Relaxed structures: amorphous SiO2/HfO2 with an oxide layer of 75% Al and 25% Be

Each slab has the added oxide between SiO2 below and HfO2 above. Learned potentials melted, quenched and relaxed it. DFT then relaxed only its middle, for up to 12 steps.

A slab (Al6Be2Hf24O107Si24), relaxed in r2SCAN:
163
Lattice="10.5 0 0 0 10.5 0 0 0 28" pbc="T T F"
O 6.786 10.088 5.081
O 1.712 0.873 5.209
O 9.535 0.22 5.286
O 4.285 0.281 5.274
O 4.627 8.132 5.34
O 7.779 2.079 5.64
O 3.583 2.873 5.633
O 4.343 5.45 5.588
O 2.183 6.984 5.655
Si 5.308 9.598 5.691
Si 8.001 0.454 5.819
Si 3.167 1.306 5.842
Si 0.483 0.132 6.021
O 9.868 6.897 5.965
Si 3.774 6.914 6.052
O 8.024 4.979 6.232
O 0.832 9.074 6.294
Si 4.42 4.039 6.415
Si 0.841 7.464 6.443
Si 7.532 3.424 6.564
O 5.934 3.531 6.622
Si 8.569 6.41 6.854
O 7.524 7.674 7.096
O 5.565 9.463 7.288
O 7.997 10.326 7.348
O 3.092 1.121 7.447
O 0.487 0.898 7.467
O 3.866 6.94 7.696
Si 7.041 9.083 7.85
O 8.294 2.97 7.915
O 3.903 4.361 7.93
O 1.005 6.893 7.967
Si 1.804 0.98 8.412
O 9.058 6.115 8.365
Si 3.947 5.738 8.803
Si 10.348 6.832 9.116
O 1.764 2.411 9.249
O 1.997 10.102 9.226
O 6.749 8.621 9.368
Si 8.007 2.743 9.502
O 6.39 2.829 9.729
O 5.223 6.278 9.713
O 10.424 8.364 9.676
O 2.857 5.058 9.902
O 8.523 1.285 9.977
Si 2.189 3.571 10.325
O 8.903 3.833 10.274
Si 5.796 7.71 10.334
Si 1.058 9.351 10.337
O 0.067 5.928 10.39
O 0.231 0.088 10.925
Al 5.245 3.206 10.919
O 4.575 8.567 10.896
O 3.488 2.806 11.125
Si 9.229 0.567 11.245
Si 9.957 4.648 11.185
O 0.899 3.816 11.286
O 2.037 8.642 11.412
O 8.354 9.733 11.521
O 6.867 7.439 11.59
Si 3.511 8.991 12.096
O 5.914 4.016 12.199
O 3.581 0.086 12.35
O 9.099 5.21 12.426
O 9.395 1.555 12.478
Si 7.526 8.793 12.493
Al 3.074 1.691 12.73
Al 7.827 6.245 12.951
O 6.277 9.63 13.109
O 1.473 1.891 13.262
O 3.84 8.049 13.391
O 8.345 7.837 13.476
Si 10.454 1.571 13.761
O 3.981 2.794 13.779
Al 5.405 4.224 13.815
O 6.384 5.899 13.931
O 10.492 0.149 14.543
O 4.017 5.151 14.532
O 9.842 2.738 14.66
Si 6.364 10.096 14.698
Hf 4.87 6.955 14.769
O 7.833 0.121 14.885
Al 3.055 3.706 15.012
O 5.333 0.801 15.128
O 6.083 3.499 15.313
O 5.933 8.665 15.426
O 1.609 4.303 15.589
Al 9.301 10.265 15.8
Si 5.315 2.192 15.952
Be 9.238 2.524 15.978
O 3.774 2.67 16.424
O 5.37 6.439 16.719
O 9.467 1.234 16.865
O 8.521 3.505 16.929
O 8.353 9.163 16.928
O 0.223 9.641 17.018
O 2.696 6.48 17.145
O 7.842 6.326 17.235
O 0.147 6.48 17.178
Hf 6.864 4.584 17.329
O 2.736 9.773 17.304
O 6.015 2.235 17.432
Hf 1.294 4.803 17.43
Hf 6.649 8.119 17.408
Hf 1.224 0.875 17.571
O 0.787 2.806 17.593
Hf 1.392 8.077 17.656
O 5.91 10.048 17.718
Be 6.4 0.921 18.393
O 5.181 4.529 18.53
Hf 4.034 6.268 18.612
Hf 9.409 2.735 18.665
Hf 9.255 6.369 18.707
Hf 9.191 9.788 18.694
Hf 4.171 2.726 18.773
O 5.132 7.954 18.814
Hf 4.16 9.821 18.765
O 10.303 4.625 18.918
O 2.687 1.211 18.997
O 2.696 4.503 19.003
O 0.015 0.85 19.137
O 7.851 1.023 19.092
O 7.785 4.484 19.136
O 10.416 8.117 19.067
O 2.654 8.013 19.217
O 7.836 8.1 19.173
O 5.144 1.099 19.388
O 3.757 2.802 20.809
O 9.008 2.798 20.805
O 3.758 6.3 20.808
O 9.007 6.296 20.806
O 3.757 9.799 20.808
O 9.006 9.796 20.806
O 1.229 2.798 21.005
O 6.48 2.797 21.003
O 1.229 6.299 21.003
O 6.478 6.297 21.001
O 1.229 9.8 21.004
O 6.478 9.797 21.002
Hf 2.341 1.049 21.292
Hf 7.591 1.047 21.288
Hf 7.593 4.547 21.288
Hf 2.342 4.551 21.292
Hf 2.343 8.049 21.291
Hf 7.591 8.048 21.289
Hf 5.006 2.797 22.393
Hf 10.254 2.797 22.392
Hf 5.005 6.297 22.392
Hf 10.254 6.297 22.392
Hf 5.006 9.797 22.393
Hf 10.256 9.796 22.393
O 0.9 1.047 22.816
O 6.15 1.047 22.815
O 3.708 1.051 22.766
O 8.957 1.05 22.764
O 0.899 4.548 22.814
O 6.15 4.546 22.814
O 8.958 4.549 22.765
O 3.708 4.554 22.768
O 0.9 8.048 22.816
O 6.151 8.047 22.812
O 8.958 8.048 22.764
O 3.708 8.05 22.767

A slab (Al6Be2Hf24O107Si24), relaxed in r2SCAN:
163
Lattice="10.5 0 0 0 10.5 0 0 0 28" pbc="T T F"
O 10.209 9.089 5.223
O 7.659 10.104 5.214
O 9.969 1.146 5.311
O 5.818 1.536 5.328
O 5.078 9.391 5.288
O 4.571 6.675 5.405
O 2.568 8.235 5.424
O 1.618 2.688 5.574
Si 9.177 10.267 5.744
Si 6.171 0 5.79
O 4.926 4.071 5.775
O 2.42 5.132 5.815
Si 4.148 8.184 5.878
Si 1.2 8.951 5.938
O 1.77 10.483 5.95
O 7.561 3.459 5.963
Si 0.911 1.338 6.08
Si 6.017 2.934 6.168
Si 4.015 5.354 6.193
Si 1.333 4.062 6.409
O 10.188 4.301 6.415
Si 8.727 3.839 7.053
O 0.701 8.116 7.242
O 6.209 0.022 7.42
O 9.097 10.41 7.384
O 4.386 8.223 7.501
O 0.667 1.459 7.68
O 5.759 2.565 7.738
O 4.184 5.686 7.802
O 1.819 3.884 7.93
O 8.077 5.046 7.914
O 8.884 2.545 8.026
Si 9.695 1.157 8.27
Si 5.887 1.155 8.529
Si 4.749 7.035 8.561
O 6.361 6.863 8.771
Si 0.97 7.788 8.777
O 1.432 6.248 8.95
O 4.391 0.892 9.137
Si 7.405 5.723 9.228
Si 1.755 4.713 9.3
O 2.15 8.726 9.361
O 10.248 8.228 9.711
O 9.867 0.798 9.813
O 6.936 1.03 9.761
O 4.28 7.488 10.017
O 3.13 4.395 10.092
O 8.522 6.477 10.079
O 1.93 1.264 10.2
O 0.555 4.207 10.292
O 6.717 4.677 10.285
O 7.878 9.14 10.288
Si 3.502 0.904 10.471
Si 8.937 7.95 10.599
Si 3.109 8.437 10.634
Si 0.532 0.942 10.913
Si 7.286 10.483 10.988
O 3.511 9.934 11.161
O 3.971 2.147 11.425
Si 3.524 3.715 11.508
Si 0.592 3.784 11.843
O 0.078 2.226 11.928
Si 6.385 4.694 11.88
O 2.588 7.58 11.868
O 5.988 10.157 11.857
O 0.51 10.282 12.017
O 8.329 0.584 12.082
O 4.776 4.528 12.09
O 9.072 7.821 12.201
O 2.134 3.81 12.411
O 6.779 6.158 12.571
O 7.135 3.529 12.681
O 10.086 4.722 12.715
Be 8.086 7.044 12.986
Hf 9.736 0.494 13.391
Al 3.327 7.465 13.415
Al 5.497 9.836 13.459
O 5.033 8.11 13.57
Be 6.177 7.108 13.718
O 3.598 5.908 14.137
O 4.108 0.178 14.228
Al 7.308 3.019 14.312
Si 9.852 4.921 14.304
O 1.049 1.117 14.441
O 7.533 7.415 14.436
O 2.368 8.42 14.48
O 6.534 0.067 14.693
O 8.677 1.808 14.733
O 10.017 6.414 14.845
O 9.34 9.648 14.869
O 0.333 3.816 14.995
O 8.428 4.348 14.98
Hf 2.35 10.21 15.1
O 5.826 2.68 15.188
Al 1.533 2.526 15.41
Al 4.965 1.178 15.498
Hf 9.007 7.923 15.772
Hf 3.656 5.257 15.89
Hf 7.91 0.39 16.147
O 2.66 3.647 16.146
O 3.136 1.311 16.221
Hf 9.469 3.315 16.619
O 5.4 5.603 16.73
O 7.459 8.942 16.806
O 0.644 2.296 16.973
O 2.409 6.376 17.008
O 2.029 9.345 16.96
O 5.705 0.549 17.058
O 7.883 2.258 17.17
O 9.599 10.451 17.405
O 10.18 7.684 17.531
Al 2.901 7.966 17.625
O 9.763 4.89 17.692
O 4.59 8.056 18.04
Hf 2.456 2.421 18.07
O 4.384 2.845 18.178
Hf 6.157 9.337 18.299
Hf 0.509 9.582 18.348
Hf 6.219 2.317 18.403
Hf 0.767 5.957 18.367
Hf 6.002 5.987 18.51
O 1.842 0.661 18.927
O 1.859 4.25 18.878
O 6.899 4.252 18.882
O 7.092 7.565 18.924
O 7.034 0.546 19.039
O 1.802 7.762 19.001
O 0.552 2.418 20.569
O 5.802 2.42 20.573
O 0.557 5.921 20.571
O 5.805 5.919 20.572
O 0.554 9.423 20.572
O 5.805 9.421 20.573
O 3.08 2.42 20.771
O 8.331 2.419 20.768
O 3.084 5.918 20.769
O 8.333 5.919 20.766
O 3.083 9.42 20.769
O 8.332 9.42 20.775
Hf 1.969 0.668 21.054
Hf 7.22 0.669 21.058
Hf 1.97 4.169 21.055
Hf 7.219 4.169 21.055
Hf 1.971 7.669 21.055
Hf 7.221 7.669 21.057
Hf 4.555 2.419 22.16
Hf 9.806 2.418 22.156
Hf 4.557 5.918 22.159
Hf 9.806 5.918 22.157
Hf 4.557 9.419 22.158
Hf 9.809 9.418 22.16
O 0.605 0.67 22.528
O 5.853 0.671 22.531
O 0.602 4.169 22.526
O 5.852 4.168 22.529
O 0.604 7.67 22.527
O 5.854 7.667 22.529
O 3.412 0.67 22.582
O 8.663 0.671 22.584
O 3.41 4.17 22.584
O 8.661 4.169 22.579
O 3.413 7.67 22.581
O 8.663 7.666 22.583

A slab (Al6Be2Hf24O107Si24), relaxed in r2SCAN:
163
Lattice="10.5 0 0 0 10.5 0 0 0 29" pbc="T T F"
O 7.376 3.233 5.357
O 6.539 0.26 5.765
Si 7.037 1.801 6.142
O 9.09 5.178 6.257
O 6.461 5.6 6.311
Si 7.638 4.477 6.398
O 8.537 1.467 6.67
O 10.352 9.984 6.726
O 4.227 7.091 6.771
O 6.605 8.215 6.829
O 5.668 2.308 6.882
O 0.634 2.072 6.95
O 10.481 7.232 6.985
Si 6.073 9.755 6.981
Si 5.798 6.813 7.14
O 4.453 9.65 7.118
Si 9.944 0.983 7.256
O 3.15 3.108 7.347
O 2.06 8.692 7.252
O 0.946 4.693 7.359
Si 10.15 5.696 7.382
Si 0.469 8.68 7.502
Si 3.575 8.362 7.588
Si 1.544 3.213 7.688
O 7.687 3.846 7.896
Si 4.573 2.698 8.008
O 6.627 10.364 8.397
O 5.784 6.479 8.747
O 9.738 0.863 8.857
O 5.279 3.87 8.922
O 9.519 5.755 8.876
O 4.537 1.378 8.964
O 0.088 8.867 9.084
O 3.736 7.984 9.177
O 1.504 2.949 9.276
Si 6.876 3.673 9.28
Si 5.978 0.838 9.529
O 6.969 2.127 9.804
Si 4.621 6.79 9.862
Si 0.032 10.282 9.876
O 1.533 0.44 10.111
O 3.734 5.474 10.189
O 7.497 4.802 10.285
Si 8.798 5.811 10.341
Si 1.816 2.01 10.524
O 5.651 0.029 10.848
O 8.528 7.362 10.857
O 3.231 2.722 10.961
O 5.3 7.369 11.235
Si 3.364 4.341 11.322
O 9.851 9.727 11.261
O 9.736 5.131 11.485
O 1.823 4.749 11.649
O 0.674 2.127 11.699
Si 8.774 8.641 11.882
O 7.582 9.661 12.282
Si 6.183 10.488 12.367
O 4.375 4.519 12.523
Si 0.49 4.98 12.457
O 3.052 8.018 12.489
Si 4.667 7.936 12.615
O 6.248 1.461 12.989
O 5.23 9.384 13.107
Si 0.886 2.193 13.298
O 0.708 6.272 13.405
O 9.026 7.991 13.384
O 2.461 2.453 13.509
O 0.266 3.748 13.606
O 4.821 6.92 13.926
Al 6.308 2.834 14.107
O 0.36 0.981 14.184
Al 4.648 5.071 14.153
Be 10.131 7.15 14.216
Hf 2.458 7.397 14.245
O 6.487 4.646 14.292
Be 8.147 8.634 14.627
O 0.705 8.347 14.735
O 4.667 3.165 14.842
O 2.828 5.489 14.808
Si 3.267 2.335 14.896
O 3.575 0.774 15.077
O 8.92 9.893 15.218
Al 0.239 10.006 15.172
O 9.596 5.98 15.268
O 7.001 7.859 15.273
O 7.213 2.067 15.375
O 3.543 8.476 15.529
Hf 0.772 4.775 15.596
Al 5.293 7.91 15.882
Al 8.146 0.751 16.021
O 2.342 3.12 15.99
Hf 7.507 5.71 15.976
O 10.208 3.351 16.352
O 1.305 10.197 16.639
O 5.462 6.33 16.716
Hf 3.416 10.273 16.747
O 7.153 4.072 17.038
O 6.918 0.467 17.215
O 5.058 9.154 17.242
O 9.377 1.12 17.296
Hf 6.043 2.43 17.275
O 4.036 1.598 17.549
O 1.485 5.115 17.461
O 8.268 6.37 17.616
Si 10.184 2.5 17.735
O 4.653 3.96 17.793
Hf 2.773 3.309 18.014
O 1.165 2.033 18.281
O 0.866 8.029 18.437
O 8.561 8.933 18.446
Hf 0.942 9.938 18.646
Hf 4.992 5.746 18.668
Hf 8.009 0.259 18.947
O 9.43 3.279 18.899
O 6.945 2.215 19.05
O 3.557 7.19 18.955
O 2.941 9.995 18.973
Hf 1.398 6.288 19.12
Hf 4.812 8.823 19.224
Hf 8.283 7.212 19.297
O 6.2 7.388 19.286
Al 7.845 3.65 19.463
O 2.932 4.824 19.562
O 9.952 0.156 19.741
O 6.681 4.968 19.68
O 9.99 5.969 19.737
O 6.296 10.152 19.75
O 1.205 3.676 21.321
O 4.699 3.677 21.32
O 8.202 3.682 21.315
O 1.199 8.928 21.318
O 4.708 8.929 21.316
O 8.198 8.93 21.318
O 1.201 0.952 21.518
O 4.704 0.953 21.511
O 8.202 0.958 21.502
O 1.204 6.202 21.513
O 4.702 6.204 21.509
O 8.201 6.205 21.511
Hf 2.952 5.088 21.805
Hf 6.451 5.089 21.8
Hf 9.951 5.091 21.801
Hf 2.951 10.34 21.801
Hf 6.454 10.337 21.8
Hf 9.949 10.34 21.802
Hf 1.202 2.425 22.905
Hf 4.704 2.422 22.902
Hf 8.201 2.424 22.897
Hf 1.202 7.674 22.901
Hf 4.703 7.674 22.901
Hf 8.201 7.674 22.902
O 2.953 1.275 23.328
O 6.456 1.273 23.325
O 9.947 1.276 23.328
O 2.951 3.715 23.279
O 6.45 3.715 23.271
O 9.95 3.717 23.272
O 2.953 6.526 23.329
O 6.45 6.523 23.328
O 9.951 6.526 23.327
O 2.952 8.967 23.27
O 6.451 8.966 23.276
O 9.947 8.967 23.273

A slab (Al6Be2Hf24O107Si24), relaxed in r2SCAN:
163
Lattice="10.5 0 0 0 10.5 0 0 0 28" pbc="T T F"
O 6.931 1.698 5.026
O 6.355 4.455 5.256
O 7.755 9.486 5.25
O 8.863 3.273 5.375
O 6.727 7.056 5.526
O 9.401 7.14 5.613
Si 7.271 3.165 5.67
Si 6.895 0.259 5.828
O 5.298 10.439 5.83
O 0.881 2.665 5.863
O 4.234 6.1 5.941
Si 8.002 7.991 5.912
Si 5.842 5.8 6.071
O 1.516 6.285 6.079
O 3.029 1.208 6.448
Si 10.006 3.238 6.513
O 3.01 3.944 6.471
Si 10.464 6.344 6.62
Si 2.876 5.554 6.664
Si 2.219 2.569 6.782
Si 4.367 0.51 7.034
O 10.113 4.796 6.958
O 7.133 3.147 7.283
O 7.339 0.576 7.387
O 8.03 8.326 7.497
O 6.109 5.636 7.658
O 9.803 2.257 7.831
O 5.075 1.674 7.936
O 10.271 7.116 8.043
O 4.183 9.731 7.996
Si 6.678 1.872 8.153
O 2.779 5.827 8.264
O 1.797 2.549 8.362
Si 8.895 7.682 8.702
O 5.848 7.99 8.848
Si 0.417 2.039 9.019
Si 6.271 6.45 9.029
Si 4.567 8.858 9.235
O 0.313 0.474 9.388
O 7.878 6.544 9.387
O 6.974 2.001 9.738
Si 3.441 6.269 9.727
O 3.375 7.895 9.716
O 9.207 8.828 9.763
O 5.028 5.827 9.922
O 5.001 9.921 10.333
O 0.405 2.936 10.361
Si 9.936 10.118 10.455
O 8.75 0.597 10.997
O 2.64 5.846 11.074
Si 7.446 1.491 11.202
O 0.37 9.476 11.56
Si 1.011 3.044 11.871
Si 5.002 10.138 11.893
O 6.348 0.585 12.074
Be 10.443 8.165 12.073
O 2.592 2.752 12.221
O 3.685 0.415 12.342
O 7.541 2.667 12.322
O 0.746 4.601 12.281
Si 1.845 5.786 12.496
O 7.665 5.497 12.588
O 0.208 1.982 12.718
O 5.132 8.771 12.717
O 0.947 7.157 12.816
O 9.108 7.885 12.823
Be 8.048 4.059 12.858
Si 3.391 1.741 13.222
Si 8.04 6.797 13.419
O 4.791 2.265 13.821
O 2.652 5.517 13.861
O 9.013 3.732 14.046
Al 9.747 2.137 14.086
O 8.614 0.754 14.191
Hf 6.615 1.453 14.203
O 6.826 7.521 14.185
Al 10.462 7.5 14.348
Si 5.626 8.615 14.273
O 2.486 1.251 14.512
O 9.082 6.354 14.661
O 6.192 10.074 14.734
O 4.45 8.098 15.249
O 10.418 9.041 15.152
Al 9.554 4.81 15.29
Al 9.581 0.04 15.482
Al 1.965 5.435 15.457
O 10.471 1.608 15.634
O 7.163 2.634 15.631
O 0.701 4.18 15.554
O 0.872 6.804 15.72
Si 2.681 0.743 16.017
O 4.071 0.017 16.35
O 1.636 10.244 16.82
O 9.026 4.516 16.935
O 2.843 5.009 16.937
O 2.42 2.071 17.075
O 9.132 9.934 17.079
Hf 0.392 8.468 17.226
Hf 4.119 8.571 17.162
Hf 0.328 3.019 17.264
O 5.659 4.614 17.315
O 9.07 7.409 17.439
O 5.547 2.076 17.517
Hf 7.304 3.228 17.537
O 2.328 7.74 17.517
O 5.976 7.703 17.47
O 9.093 2.126 17.681
Hf 4.027 3.456 17.762
Al 7.587 8.326 17.944
O 0.586 4.667 18.522
Hf 9.287 5.803 18.739
O 7.241 9.91 18.691
Hf 9.099 0.525 18.825
Hf 2.284 6.037 18.763
Hf 5.772 5.991 18.82
O 3.949 9.912 18.814
Hf 2.101 0.499 18.862
Hf 5.578 0.664 18.897
O 7.54 4.739 19
O 0.401 9.825 18.961
O 0.623 1.918 19.14
O 0.475 7.112 19.202
O 4.057 7.187 19.205
O 7.345 1.889 19.318
O 3.822 1.95 19.318
O 3.919 4.694 19.251
O 7.515 7.212 19.353
O 2.207 0.78 20.934
O 5.71 0.78 20.933
O 9.205 0.774 20.931
O 2.201 6.029 20.931
O 5.708 6.031 20.929
O 9.21 6.024 20.929
O 2.208 3.305 21.122
O 5.707 3.306 21.12
O 9.207 3.3 21.125
O 2.207 8.555 21.123
O 5.707 8.557 21.12
O 9.209 8.551 21.122
Hf 0.457 2.186 21.414
Hf 3.957 2.189 21.414
Hf 7.456 2.187 21.416
Hf 0.456 7.435 21.415
Hf 3.955 7.441 21.412
Hf 7.456 7.438 21.41
Hf 2.206 4.773 22.513
Hf 5.707 4.774 22.51
Hf 9.207 4.772 22.514
Hf 2.207 10.022 22.515
Hf 5.708 10.023 22.514
Hf 9.207 10.02 22.514
O 0.455 0.812 22.886
O 3.957 0.814 22.885
O 7.457 0.814 22.889
O 0.458 3.621 22.94
O 3.958 3.624 22.94
O 7.454 3.624 22.94
O 0.454 6.062 22.89
O 3.955 6.064 22.881
O 7.456 6.065 22.881
O 0.458 8.871 22.942
O 3.958 8.872 22.941
O 7.456 8.872 22.937

A slab (Al6Be2Hf24O107Si24), relaxed in r2SCAN:
163
Lattice="10.5 0 0 0 10.5 0 0 0 29" pbc="T T F"
O 0.493 5.216 5.492
O 2.573 7.153 5.68
O 10.473 7.84 5.935
O 10.097 2.412 6.096
Si 1.056 6.641 6.118
O 5.292 7.533 6.2
O 3.752 9.564 6.232
O 7.954 8.522 6.345
Si 0.107 3.94 6.484
Si 3.743 7.962 6.532
O 7.368 5.939 6.56
O 5.491 1.182 6.699
Si 6.806 7.455 6.815
O 10.063 10.273 6.822
Si 9.496 8.738 6.887
O 2.925 1.389 6.971
Si 4.159 0.345 7.124
O 8.011 1.134 7.232
Si 9.605 1.288 7.204
O 1.523 3.655 7.188
O 6.892 3.44 7.352
O 9.396 4.462 7.422
Si 6.64 1.864 7.63
Si 7.82 4.749 7.585
O 1.114 6.364 7.71
Si 2.595 2.684 7.862
O 3.295 7.754 8.097
O 3.906 3.559 8.181
O 6.683 7.696 8.427
O 9.544 8.254 8.448
O 5.128 5.672 8.649
O 10.08 1.79 8.698
O 4.412 10.347 8.661
Si 2.109 6.927 8.842
O 7.615 5.301 9.104
O 6.284 1.548 9.195
O 2.072 2.208 9.298
Si 4.027 4.717 9.302
Si 6.416 6.373 9.312
O 0.843 10.182 9.381
O 2.728 5.639 9.548
Si 0.057 8.783 9.605
Si 0.747 1.286 9.704
O 1.275 7.76 9.909
Si 5.195 0.608 9.966
O 4.245 4.054 10.742
O 3.933 1.18 10.823
O 6.471 6.761 10.885
O 9.586 8.688 10.873
O 6.145 0.065 11.195
O 0.249 1.299 11.267
O 1.605 4.4 11.72
Si 3.186 4.207 12.001
Be 1.013 5.62 12.212
Si 7.135 6.434 12.322
Si 9.886 8.105 12.336
Si 3.528 1.264 12.402
O 0.342 6.864 12.523
O 7.46 4.918 12.591
O 2.176 0.423 12.692
Si 0.571 0.572 12.699
O 3.634 5.544 12.749
Si 6.227 0.588 12.795
O 3.355 2.816 12.821
O 8.362 7.556 12.796
O 10.486 9.466 13.047
O 6.752 2.101 13.092
O 4.663 0.575 13.293
O 6.154 7.048 13.481
O 6.976 9.939 13.607
Al 6.991 3.701 13.799
Al 4.663 6.13 13.967
O 10.449 1.14 14.053
Al 7.362 8.387 14.217
O 5.419 4.495 14.546
O 3.795 7.46 14.681
Al 10.196 10.133 15.01
O 8.151 3.751 15.111
O 8.874 8.906 15.13
O 0.226 4.713 15.374
O 1.39 9.788 15.561
O 3.102 2.218 15.818
O 2.914 5.175 15.878
O 6.789 7.912 15.875
Hf 4.161 3.8 16.05
Si 9.375 4.14 16.055
Hf 2.922 8.322 16.095
Al 2.313 0.719 16.205
O 3.76 10.139 16.195
O 9.511 0.23 16.582
Al 1.308 5.385 16.562
O 1.407 7.169 16.961
Hf 8.084 9.372 17.03
Be 4.807 0.163 17.116
O 9.824 2.907 17.116
Si 6.14 7.038 17.071
O 6.336 0.068 17.196
O 9.113 5.26 17.244
O 6.241 5.448 17.156
O 4.577 7.507 17.3
O 1.443 0.955 17.796
O 4.312 3.994 18.087
O 1.268 4.592 18.194
O 9.51 8.24 18.154
Hf 9.874 1.301 18.274
O 6.907 7.838 18.317
O 4.282 0.831 18.42
O 2.796 8.973 18.58
O 7.86 3.092 18.716
O 8.223 0.128 18.848
Hf 1.049 7.863 18.874
Hf 6.325 4.348 18.953
Hf 9.581 4.32 18.963
Hf 6.282 0.771 19.178
Hf 4.266 7.774 19.336
Hf 2.871 4.405 19.405
Hf 2.531 0.667 19.467
O 2.6 6.557 19.517
O 7.879 5.536 19.574
Hf 8.452 7.364 19.575
O 10.397 2.586 19.767
O 5.249 6.021 19.813
O 10.335 6.32 19.759
O 0.684 9.706 19.802
O 2.538 2.555 19.896
O 5.651 2.583 19.861
O 5.445 9.508 19.857
O 4.016 0.845 21.429
O 9.267 0.842 21.425
O 4.016 4.349 21.431
O 9.268 4.343 21.421
O 4.016 7.845 21.432
O 9.265 7.843 21.422
O 1.296 0.842 21.629
O 6.546 0.841 21.616
O 1.298 4.34 21.625
O 6.547 4.341 21.617
O 1.297 7.843 21.627
O 6.543 7.839 21.623
Hf 0.184 2.591 21.911
Hf 5.431 2.591 21.907
Hf 0.184 6.091 21.907
Hf 5.429 6.089 21.915
Hf 0.183 9.591 21.91
Hf 5.431 9.591 21.909
Hf 2.77 0.841 23.017
Hf 8.017 0.839 23.007
Hf 2.769 4.341 23.018
Hf 8.019 4.339 23.006
Hf 2.769 7.842 23.019
Hf 8.02 7.838 23.008
O 1.624 2.592 23.442
O 4.066 2.595 23.383
O 6.873 2.589 23.43
O 9.315 2.594 23.381
O 1.623 6.092 23.438
O 4.066 6.092 23.393
O 6.874 6.087 23.436
O 9.315 6.089 23.378
O 1.625 9.592 23.442
O 4.068 9.594 23.388
O 6.875 9.592 23.431
O 9.316 9.588 23.381

A slab (Al6Be2Hf24O107Si24), relaxed in r2SCAN:
163
Lattice="10.5 0 0 0 10.5 0 0 0 28" pbc="T T F"
O 1.396 0.926 5.211
O 4.021 1.155 5.253
O 2.792 8.955 5.258
O 6.609 2.054 5.406
O 0.823 3.657 5.516
Si 2.76 0.124 5.671
O 9.337 1.757 5.658
O 4.261 6.503 5.708
O 4.731 3.863 5.781
Si 0.438 2.083 5.901
Si 5.057 2.26 5.939
O 1.676 6.366 6.105
Si 2.963 7.455 6.089
O 9.622 5.495 6.318
Si 7.914 2.068 6.412
Si 0.707 5.04 6.455
Si 5.08 5.308 6.506
O 6.716 5.609 6.519
O 8.079 3.522 7.116
Si 8.201 5.135 7.088
O 2.84 0.066 7.29
O 0.707 1.94 7.483
O 7.493 1.018 7.602
O 5.08 1.998 7.552
O 3.342 8.028 7.566
O 5.368 9.921 7.865
O 1.086 4.467 7.967
O 4.499 5.243 8.035
Si 3.788 9.513 8.059
Si 6.01 0.874 8.281
O 8.447 5.785 8.545
Si 0.792 3.009 8.686
O 1.938 2.276 9.603
O 10.021 3.157 9.646
O 3.401 9.397 9.619
Si 4.383 5.391 9.65
O 5.812 1.307 9.783
Si 8.81 6.553 9.975
O 4.357 6.96 10.05
O 8.377 1.122 10.221
O 3.091 4.684 10.31
O 8.517 8.143 10.268
O 5.66 4.736 10.403
O 10.358 6.388 10.403
Si 9.063 2.492 10.736
Si 3.484 8.167 10.666
O 7.835 3.491 10.816
Si 6.903 0.886 10.852
O 6.768 9.802 11.029
Si 2.169 1.619 11.088
O 2.01 7.709 11.134
O 7.856 5.993 11.154
Si 6.955 4.693 11.331
O 0.971 0.545 11.429
O 3.551 0.911 11.416
Si 8.023 8.956 11.592
Si 0.824 6.745 11.68
Si 2.651 4.393 11.872
O 4.324 8.79 11.916
O 2.073 2.908 12.078
O 6.524 1.648 12.194
O 9.613 2.108 12.204
O 1.407 5.352 12.208
O 9.191 9.886 12.228
Be 4.165 10.324 12.167
Si 10.268 0.619 12.521
O 6.697 4.555 12.947
O 3.863 4.717 12.855
O 7.201 8.265 12.899
O 0.098 7.351 13.005
Al 5.334 8.562 13.506
O 5.062 10.36 13.496
Si 5.952 1.232 13.655
Al 5.11 4.064 13.781
O 0.234 0.611 14.027
O 4.992 2.392 14.131
O 4.092 7.459 14.071
O 7.26 0.933 14.516
Al 7.546 4.915 14.597
O 8.446 6.41 14.608
Al 7.812 8.058 14.596
Hf 0.12 7.253 14.995
O 8.668 3.666 15.199
O 5.889 4.677 15.227
Si 2.988 7.427 15.198
O 6.229 8.529 15.207
O 1.769 8.596 15.198
O 1.974 6.164 15.294
Be 0.248 0.807 15.492
Al 8.175 1.954 15.531
O 9.174 8.726 15.471
O 9.438 1 16.35
O 1.319 0.768 16.605
O 3.73 8.002 16.608
O 7.071 2.523 16.799
O 10.375 6.112 16.792
O 4 0.086 16.929
O 3.898 2.909 16.904
O 0.5 3.368 16.874
O 3.96 5.391 17.011
Hf 5.581 9.377 17.004
O 7.416 5.297 17.076
O 7.358 10.234 17.148
Hf 5.612 4.064 17.244
Hf 9.248 4.322 17.213
Hf 2.177 9.51 17.18
Al 9.066 9.61 17.204
Hf 2.309 4.118 17.29
O 0.242 8.941 17.43
O 8.689 8.043 18.226
Hf 0.363 1.623 18.287
O 5.678 7.858 18.284
Hf 3.828 6.747 18.435
Hf 7.355 1.387 18.472
Hf 3.91 1.515 18.454
O 9.09 2.786 18.526
Hf 7.331 6.647 18.545
Hf 0.165 7.178 18.501
O 2.143 7.906 18.571
O 2.138 2.684 18.705
O 9.221 0.209 18.844
O 5.633 2.655 18.779
O 2.11 5.405 18.842
O 5.598 0.12 18.904
O 2.155 0.154 18.923
O 5.598 5.388 18.939
O 9.182 5.548 18.956
O 0.37 1.331 20.567
O 3.88 1.331 20.569
O 7.369 1.332 20.57
O 0.374 6.582 20.567
O 3.878 6.58 20.568
O 7.372 6.582 20.568
O 0.374 4.051 20.756
O 3.876 4.05 20.758
O 7.378 4.051 20.76
O 0.37 9.302 20.77
O 3.873 9.302 20.767
O 7.368 9.3 20.769
Hf 2.126 5.165 21.045
Hf 5.626 5.168 21.045
Hf 9.126 5.166 21.046
Hf 2.122 10.413 21.051
Hf 5.622 10.418 21.056
Hf 9.118 10.414 21.053
Hf 0.372 2.579 22.15
Hf 3.874 2.579 22.152
Hf 7.374 2.58 22.154
Hf 0.371 7.825 22.156
Hf 3.872 7.826 22.156
Hf 7.368 7.826 22.157
O 2.122 1.279 22.523
O 5.622 1.283 22.533
O 9.119 1.28 22.526
O 2.122 6.526 22.523
O 5.623 6.528 22.527
O 9.122 6.528 22.525
O 2.123 3.721 22.57
O 5.625 3.726 22.571
O 9.127 3.724 22.576
O 2.122 8.969 22.579
O 5.619 8.973 22.585
O 9.118 8.97 22.581
